Relaxed structures from a DFT study of Al on N's site in AlN (P63mc)

They can include metastable forms, forms that only their symmetry keeps from distorting, and reference structures, such as a clean host or a free molecule. Many lattices were held, and may come from another functional. Learned potentials proposed many of the starting structures, and made any amorphous part.

A supercell with the defect (81 Al and 79 N atoms, net moment 2 μB), relaxed in HSE06:
160
Lattice="-12.4285 0 0 6.2142 -5.3817 9.9579 -1.5536 13.4542 0" pbc="T T T"
Al -12.425 1.796 0.015
Al -9.316 1.789 0
Al -6.222 1.802 0.023
Al -3.107 1.812 0.032
Al -4.662 4.485 0.007
Al -6.214 7.16 0.012
Al -3.107 7.161 0.012
Al -7.778 9.864 0.027
Al -1.542 9.864 0.025
Al -12.421 12.561 0.019
Al -9.328 12.558 0.024
N -10.873 4.38 1.714
N -9.233 7.228 1.717
N -0.081 7.224 1.721
N -10.867 -0.901 1.911
N -7.773 -0.902 1.917
N -4.656 -0.89 1.895
N -1.559 -0.899 1.893
N -9.316 1.786 1.898
N -6.222 1.8 1.917
N -3.105 1.808 1.922
N 0.003 1.787 1.908
N -7.782 4.492 1.9
N -4.661 4.481 1.908
N -1.538 4.492 1.901
Al -10.869 6.275 1.899
N -6.21 7.166 1.903
N -3.109 7.167 1.904
N -10.875 9.848 1.899
N -7.769 9.869 1.916
N -4.66 9.867 1.892
N -1.549 9.867 1.914
Al -10.87 0.893 2.488
Al -7.769 0.893 2.493
Al -4.661 0.903 2.487
Al -1.555 0.894 2.48
Al -9.345 3.593 2.473
Al -6.226 3.597 2.496
Al -3.095 3.601 2.499
Al 0.027 3.596 2.476
Al -7.791 6.294 2.478
Al -4.66 6.277 2.485
Al -1.528 6.295 2.479
Al -9.32 8.943 2.482
Al -0.001 8.941 2.486
Al -6.212 8.965 2.477
Al -3.107 8.967 2.479
Al -10.876 11.641 2.497
Al -7.76 11.664 2.482
Al -4.663 11.659 2.478
Al -1.556 11.662 2.479
Al 1.55 6.272 4.185
N -9.323 -1.815 4.395
N -6.192 -1.771 4.384
N -3.115 -1.795 4.384
N -0.012 -1.771 4.379
N -7.751 0.871 4.391
N -4.658 0.911 4.391
N -1.576 0.881 4.382
N 1.557 0.876 4.391
N -9.301 3.512 4.388
N -0.02 3.514 4.388
N -6.226 3.595 4.398
N -3.095 3.602 4.399
N -7.707 6.297 4.393
N -4.66 6.277 4.381
N -1.613 6.3 4.393
N -9.274 9.025 4.396
N -6.205 8.97 4.385
N -3.115 8.976 4.389
N -0.049 9.024 4.401
Al -7.766 -0.919 4.961
Al -4.652 -0.878 4.972
Al -1.566 -0.9 4.96
Al 1.555 -0.914 4.977
Al -9.298 1.734 4.974
Al -0.022 1.734 4.968
Al -6.215 1.797 4.972
Al -3.106 1.805 4.969
Al -7.793 4.497 4.98
Al -4.661 4.49 4.963
Al -1.527 4.501 4.982
Al -6.17 7.181 4.982
Al -3.151 7.184 4.982
Al 1.553 9.843 4.996
Al -7.729 9.91 4.969
Al -4.663 9.869 4.97
Al -1.589 9.916 4.98
Al 1.554 4.165 5.169
Al -9.062 7.333 5.172
Al -0.258 7.332 5.181
N -6.205 -3.588 6.869
N -3.106 -3.599 6.867
N -0.009 -3.574 6.886
N 3.107 -3.594 6.901
N -7.774 -0.912 6.853
N -4.656 -0.893 6.881
N -1.55 -0.905 6.851
N 1.552 -0.902 6.88
N -6.215 1.794 6.881
N -3.104 1.798 6.88
N 0.001 1.782 6.867
N 3.107 1.781 6.871
N -7.783 4.492 6.881
N -4.661 4.499 6.855
N -1.537 4.496 6.882
N -6.206 7.175 6.886
N -3.115 7.177 6.887
N 1.554 4.394 7.011
N -9.248 7.22 7.014
N -0.077 7.225 7.024
Al -6.224 -1.798 7.435
Al -3.09 -1.808 7.431
Al -7.778 0.875 7.435
Al -1.544 0.879 7.434
Al -6.213 3.607 7.43
Al -3.107 3.611 7.429
Al 1.551 6.278 7.375
Al -0.004 -1.786 7.474
Al 3.105 -1.793 7.471
Al -4.658 0.901 7.456
Al 1.553 0.891 7.471
Al -0.031 3.555 7.527
Al 3.139 3.555 7.527
Al -7.732 6.267 7.532
Al -4.66 6.281 7.479
Al -1.591 6.269 7.537
Al -6.212 8.969 7.473
Al -3.108 8.97 7.478
Al -0.012 9.016 7.539
Al 3.117 9.011 7.533
N -6.244 -1.814 9.315
N -3.074 -1.818 9.312
N -1.524 0.875 9.313
N 4.632 0.877 9.315
N -6.213 3.624 9.313
N -3.108 3.626 9.312
N 1.552 6.276 9.336
N -4.661 -4.484 9.372
N -1.549 -4.49 9.377
N 1.553 -4.459 9.418
N 4.657 -4.466 9.412
N 0 -1.792 9.375
N 3.105 -1.788 9.373
N -4.659 0.897 9.389
N 1.553 0.895 9.37
N -0.021 3.573 9.406
N 3.128 3.574 9.407
N -7.753 6.273 9.411
N -4.661 6.283 9.377
N -1.568 6.273 9.415
Al -4.658 -0.975 9.826
Al -6.278 1.832 9.831
Al -3.039 1.834 9.828
Al -1.557 -0.898 9.949
Al -4.661 4.484 9.949
Al 1.553 4.488 9.94
Al 0.008 7.176 9.944
Al 3.097 7.171 9.943
Al 4.664 -0.897 9.95
